Relaxed surfaces of LuAsO4 (I41/a)

Miller indices refer to the conventional cell with roughly a = 4.9 Å, c = 11.1 Å. A slab's termination, or an adsorbate's site, needn't be the most stable one. Unless it was free, the lattice is the bulk crystal's, which may come from another functional.

A (101) slab (6 As, 6 Lu and 24 O atoms), relaxed in r2SCAN:
36
Lattice="4.9459 0 0 -2.4729 6.0587 0 0 0 27.6566" pbc="T T F"
O -0.291 1.737 7.446
O 3.177 4.056 7.786
Lu 1.158 0.109 7.918
O 0.627 5.13 8.351
As 3.731 2.652 8.524
O 2.326 1.723 8.935
O 0.083 0.25 9.722
As 1.233 5.231 9.897
O -0.444 2.966 10.034
O 1.99 3.936 10.69
O 0 5.774 10.933
Lu 1.246 1.774 10.993
Lu -1.243 4.283 12.137
O 0.043 0.258 12.273
O 2.99 2.067 12.467
O 0.496 2.991 12.867
As 3.721 0.758 13.277
O -0.014 5.72 13.596
O 2.487 4.381 14.061
As 1.225 3.285 14.379
O 4.45 1.051 14.789
O 1.956 1.976 15.189
O -0.043 3.784 15.384
Lu -1.23 5.818 15.52
Lu 3.7 2.269 16.664
O 2.473 4.327 16.724
O 2.956 0.107 16.966
O 0.444 1.076 17.622
As 1.24 4.87 17.76
O -0.083 3.792 17.935
O 2.619 2.32 18.721
As 1.215 1.39 19.133
O 1.846 4.971 19.305
Lu -1.158 3.933 19.739
O -0.704 6.045 19.87
O 0.291 2.305 20.211

A (001) slab (4 As, 4 Lu and 16 O atoms), relaxed in r2SCAN:
24
Lattice="4.9459 0 0 0 4.9459 0 0 0 25.2907" pbc="T T F"
O 3.773 2.812 7.598
O 1.173 4.607 7.598
As 0 3.709 8.413
Lu 2.473 1.236 8.583
O 0.807 2.49 9.338
O 4.139 4.928 9.338
O 1.716 0.027 10.41
O 3.23 2.446 10.41
Lu 0 1.236 11.253
As 2.473 3.709 11.265
O 1.217 2.961 12.134
O 3.728 4.458 12.134
O 1.217 0.488 13.157
O 3.728 1.985 13.157
As 2.473 1.236 14.026
Lu 0 3.709 14.037
O 1.716 2.5 14.881
O 3.23 4.919 14.881
O 0.807 0.017 15.953
O 4.139 2.455 15.953
Lu 2.473 3.709 16.708
As 0 1.236 16.878
O 3.773 0.339 17.693
O 1.173 2.134 17.693

A (114) slab (10 As, 10 Lu and 40 O atoms), relaxed in r2SCAN:
60
Lattice="6.9945 0 0 3.4973 8.9171 0 0 0 28.1302" pbc="T T F"
O 7.558 7.696 7.903
As 6.418 7.551 9.146
Lu 9.449 7.777 9.237
O 4.89 8.428 9.225
O 3.108 1.628 9.313
O 6.029 5.962 9.471
O 5.947 1.116 9.619
O 2.679 5.658 9.695
O 4.884 3.566 10.09
As 4.5 1.953 10.202
Lu 1.124 1.614 10.267
O 7.574 8.069 10.336
As 2.507 5.024 11.237
O 2.147 3.348 11.34
Lu 5.968 4.961 11.402
O 9.98 7.855 11.482
O 4.115 1.391 11.801
O 6.578 2.759 11.931
O 8.11 5.763 11.874
O 5.766 7.18 12.021
O 1.337 0.713 12.203
O 3.898 5.237 12.209
As 4.369 7.996 12.454
Lu 7.864 8.08 12.481
Lu 2.68 2.29 13.432
As 6.17 2.239 13.489
O 5.817 0.582 13.687
O 6.386 5.063 13.754
O 4.741 3.073 13.951
O 3.98 7.443 14.006
O 3.015 0.106 14.124
O 2.254 4.476 14.179
O 7.603 2.486 14.377
O 8.172 6.966 14.444
As 7.819 5.31 14.641
Lu 4.315 5.259 14.698
Lu 9.623 8.386 15.649
As 6.123 8.47 15.676
O 3.096 2.311 15.921
O 5.657 6.836 15.927
O 1.229 0.369 16.109
O 7.411 4.789 16.2
O 5.879 1.786 16.256
O 2.88 6.158 16.329
O 7.506 8.611 16.649
Lu 1.027 2.588 16.728
O 4.847 4.2 16.79
As 4.487 2.524 16.893
O 9.913 8.397 17.794
As 2.495 5.596 17.928
Lu 5.87 5.934 17.864
O 2.111 3.983 18.04
O 4.315 1.891 18.435
O 8.042 6.432 18.511
O 0.966 1.587 18.659
O 3.887 5.92 18.817
O 5.602 8.038 18.905
Lu 8.037 8.689 18.893
As 4.074 8.915 18.985
O 9.928 8.77 20.227

A (323) slab (16 As, 16 Lu and 64 O atoms), relaxed in r2SCAN:
96
Lattice="9.5784 0 0 4.4677 10.9868 0 0 0 25.7207" pbc="T T F"
O 5.565 10.521 6.69
As 1.86 0.346 7.844
O 2.288 2.057 7.76
O 8.807 2.114 7.838
O 6.141 0.817 7.918
O 9.74 7.468 7.875
Lu 9.811 9.455 8.053
O 7.978 10.831 8.147
As 7.474 1.578 8.626
Lu 4.238 1.929 8.833
O 4.161 4.089 8.761
O 7.073 6.227 8.812
O 6.455 3.075 8.968
O 11.726 9.345 9.034
O 1.002 0.562 9.348
Lu 10.411 2.902 9.305
O 11.278 5.007 9.355
O 4.057 6.714 9.4
As 7.044 4.676 9.482
O 8.695 4.369 9.604
As 3.376 5.219 9.708
Lu 9.564 6.549 9.67
O 9.155 8.815 10.014
O 7.793 0.981 10.161
O 2.78 2.48 10.446
Lu 5.846 7.411 10.462
O 4.646 0.407 10.617
As 12.025 8.785 10.563
O 6.096 5.04 10.81
O 6.732 9.566 10.762
O 11.337 7.271 10.942
O 4.119 8.964 10.859
As 8.38 9.892 11.048
O 9.882 2.311 11.44
O 3.52 4.97 11.41
Lu 4.985 10.983 11.383
O 7.904 7.076 11.547
O 11.317 9.835 11.738
Lu 6.51 1.081 11.961
O 9.747 4.884 12.048
As 3.056 2.251 12.093
O 7.424 3.107 12.205
O 4.74 2.464 12.287
O 2.419 0.707 12.44
As 9.086 3.398 12.513
O 5.319 6.905 12.551
O 8.706 9.658 12.696
Lu 11.633 5.739 12.847
Lu 5.607 4.504 12.873
O 8.534 0.585 13.024
O 2.343 3.338 13.169
As 8.154 6.845 13.208
O 5.243 9.536 13.281
O 12.5 7.779 13.433
O 9.816 7.136 13.516
As 4.605 7.993 13.627
O 7.492 5.36 13.672
Lu 10.73 9.163 13.759
O 5.923 0.409 13.982
O 9.336 3.167 14.174
O 4.141 5.273 14.311
O 7.358 7.932 14.281
Lu 7.144 10.248 14.337
As 8.86 0.351 14.672
O 5.903 2.972 14.779
O 3.543 1.279 14.862
O 11.144 5.204 14.911
O 0.929 0.677 14.959
O 12.594 9.836 15.104
As 5.214 1.458 15.158
Lu 1.816 2.833 15.259
O 4.881 7.763 15.275
O 9.447 9.262 15.56
O 8.085 1.428 15.707
As 4.285 5.024 16.013
Lu 7.676 3.694 16.051
O 8.545 5.875 16.116
As 10.196 5.567 16.239
O 3.605 3.529 16.321
O 5.962 5.236 16.365
Lu 6.829 7.342 16.415
O 6.66 9.681 16.373
O 5.514 0.898 16.686
O 10.785 7.168 16.753
O 10.167 4.016 16.908
Lu 3.423 8.314 16.888
O 3.5 6.154 16.96
As 9.766 8.665 17.094
O 13.73 10.4 17.574
Lu 7.429 0.788 17.668
O 7.5 2.775 17.846
O 11.099 9.426 17.803
O 8.432 8.129 17.883
As 5.801 9.898 17.877
O 5.373 8.186 17.961
O 6.564 10.709 19.031

A (112) slab (8 As, 8 Lu and 32 O atoms), relaxed in r2SCAN:
48
Lattice="6.5439 0 0 0 6.9945 0 0 0 27.4335" pbc="T T F"
O 1.311 0.75 7.506
O 4.473 0.476 8.474
O 6.429 5.445 8.564
O 3.926 4.642 8.943
As 1.557 0.939 9.086
As 4.963 6.025 9.17
O 2.531 2.374 9.353
Lu 4.761 2.482 9.396
Lu 1.651 4.517 9.449
O 0.131 1.373 9.988
O 2.16 6.566 10.001
O 6.303 3.938 10.629
O 4.91 6.379 10.879
O 4.478 2.231 11.535
O 2.512 4.063 11.491
O 2.088 1.222 12.085
Lu 6.345 0.859 12.174
Lu 3.083 6.164 12.201
As 2.995 2.632 12.28
As 6.291 4.358 12.269
O 0.704 5.769 12.379
O 0.318 2.952 13.045
O 4.801 4.72 13.003
O 4.479 0.518 13.499
O 3.002 2.979 13.935
O 0.619 0.545 14.389
O 2.68 5.772 14.431
O 0.233 4.723 15.055
As 4.486 0.865 15.153
Lu 4.397 4.328 15.233
As 1.189 6.133 15.165
O 5.393 2.276 15.349
Lu 1.136 2.639 15.26
O 3.003 1.267 15.898
O 4.969 6.429 15.942
O 2.57 4.113 16.554
O 1.178 6.554 16.805
O 0.806 2.124 17.446
O 5.321 3.926 17.432
Lu 2.72 1.015 18.037
Lu 5.83 5.975 17.984
O 4.949 1.123 18.081
As 5.923 2.558 18.347
As 2.518 4.467 18.263
O 3.555 5.85 18.49
O 1.052 5.046 18.87
O 3.008 3.021 18.96
O 6.17 2.747 19.927

A (231) slab (16 As, 16 Lu and 64 O atoms), relaxed in r2SCAN:
96
Lattice="6.5439 0 0 2.8013 15.1878 0 0 0 29.546" pbc="T T F"
O 1.379 1.348 7.736
As 1.051 0.756 9.189
O 7.124 8.103 9.23
O 7.569 10.94 9.236
O 9.111 14.698 9.164
Lu 2.354 12.634 9.733
O 4.546 12.621 9.869
As 7.08 9.538 10.047
O 2.438 0.337 10.173
O 4.224 2.706 10.326
Lu 4.754 0.628 10.545
O 6.784 1.628 10.458
O 5.407 9.256 10.603
O 7.077 13.492 10.596
O 4.067 5.364 10.669
Lu 5.51 7.008 10.831
As 5.579 12.898 11.167
O 7.616 6.595 11.294
As 3.709 3.874 11.387
O 8.041 9.691 11.504
O 2.886 12.15 11.817
O 2.108 3.372 11.882
O 3.548 7.77 11.895
Lu 3.871 10.015 12
O 5.704 11.402 11.971
O 9.006 14.778 12.141
Lu 1.615 1.024 12.187
O 5.138 13.991 12.41
As 2.108 7.08 12.518
O 3.934 1.195 12.553
O 4.631 3.99 12.858
O 5.877 6.478 13.031
As 8.966 13.318 12.985
Lu 6.935 4.277 13.206
O 2.245 5.59 13.345
O 6.427 2.002 13.36
O 5.351 9.079 13.484
O 7.474 12.705 13.482
Lu 7.187 10.44 13.554
O 1.609 8.198 13.725
As 4.919 1.42 13.913
O 2.973 10.646 13.941
As 5.393 7.549 14.236
O 2.142 0.715 14.444
O 3.375 13.468 14.382
O 5.418 11.45 14.73
Lu 5.719 13.743 14.655
O 7.669 15.085 14.701
O 1.677 3.324 14.845
O 3.927 6.959 14.816
Lu 3.626 4.666 14.891
O 4.402 2.507 15.102
O 5.97 4.941 15.164
As 3.952 10.86 15.31
As 1.625 1.801 15.633
O 6.373 7.763 15.605
O 7.736 10.211 15.821
Lu 2.158 7.969 15.992
O 1.872 5.704 16.064
O 3.995 9.33 16.062
O 6.661 1.22 16.186
O 7.1 12.819 16.201
Lu 8.954 14.132 16.34
O 3.468 11.931 16.515
As 6.923 5.091 16.561
O 4.714 14.419 16.688
O 2.61 2.026 16.993
As 7.237 11.329 17.028
O 4.207 4.418 17.136
Lu 4.929 2.197 17.359
O 6.883 3.631 17.405
Lu 5.474 8.394 17.546
O 3.642 7.007 17.575
O 6.459 6.259 17.729
O 5.797 10.639 17.651
O 7.238 15.037 17.664
O 7.848 8.718 18.042
As 5.637 14.535 18.159
O 8.273 11.814 18.252
As 3.766 5.511 18.379
Lu 3.835 11.401 18.715
O 3.938 9.153 18.943
O 5.278 13.045 18.877
Lu 1.79 2.593 19.001
O 2.269 4.917 18.95
O 6.304 1.593 19.088
O 2.32 0.516 19.22
O 4.106 2.885 19.373
As 2.266 8.871 19.499
O 4.799 5.788 19.677
Lu 6.991 5.775 19.813
O 1.776 7.469 20.31
O 2.221 10.306 20.316
As 5.493 2.465 20.357
O 6.778 3.711 20.381
O 5.165 1.873 21.81

A (213) slab (12 As, 12 Lu and 48 O atoms), relaxed in r2SCAN with the first 28 atoms held:
72
Lattice="6.5439 0 0 1.869 10.9002 0 0 0 27.4931" pbc="T T F"
O 3.025 1.617 11.414
As 3.039 8.455 11.613
As 6.311 10.139 12.087
O 4.456 6.077 12.286
O 6.861 8.57 12.446
O 5.374 0.553 12.63
Lu 1.17 0.921 12.561
O 2.666 4.14 12.714
O 4.814 10.286 12.882
Lu 4.442 2.605 13.035
O 6.781 2.973 12.966
O 7.164 5.857 13.15
O 3.025 8.349 13.31
As 1.17 4.288 13.509
As 4.442 5.971 13.984
O 2.586 1.909 14.183
O 4.992 4.402 14.343
O 5.374 7.286 14.527
Lu 7.714 7.654 14.458
O 2.666 10.872 14.611
O 2.945 6.119 14.779
Lu 4.442 9.337 14.932
O 6.781 9.705 14.863
O 5.295 1.689 15.047
O 1.156 4.181 15.207
As 5.845 0.12 15.406
As 2.573 1.803 15.88
O 2.586 8.642 16.08
O 1.458 7.417 6.667
O 6.79 9.92 7.725
As 7.699 8.42 7.881
O 2.588 9.185 8.56
O 4.415 1.464 8.842
Lu 4.883 9.484 8.906
O 1.962 0.574 9.139
O 6.566 7.828 9.086
Lu 6.193 0.276 9.2
O 2.651 3.419 9.334
O 5.133 5.261 9.478
As 3.025 1.841 9.671
O 6.689 2.427 9.722
As 6.042 3.928 10.102
O 6.313 10.294 10.415
O 7.342 4.873 10.683
Lu 3.098 5.024 10.707
O 4.523 8.312 10.774
Lu 6.366 6.839 11.049
O 2.146 7.164 10.958
O 4.804 3.555 11.207
O 2.502 10.046 11.232
O 3.11 0.212 16.261
O 7.351 6.704 16.287
Lu 5.79 3.42 16.444
O 3.465 3.095 16.535
O 1.089 1.946 16.719
Lu 2.514 5.234 16.787
O 4.814 5.386 16.81
O 7.712 10.865 17.078
As 6.114 6.33 17.391
O 5.467 7.831 17.771
As 2.587 8.417 17.822
O 7.022 4.998 18.015
O 2.96 6.84 18.159
Lu 5.962 9.982 18.293
O 5.59 2.431 18.407
O 3.65 9.685 18.354
Lu 0.729 0.775 18.587
O 7.74 8.794 18.651
O 3.024 1.074 18.933
As 4.457 1.838 19.612
O 5.366 0.339 19.768
O 4.154 2.842 20.826
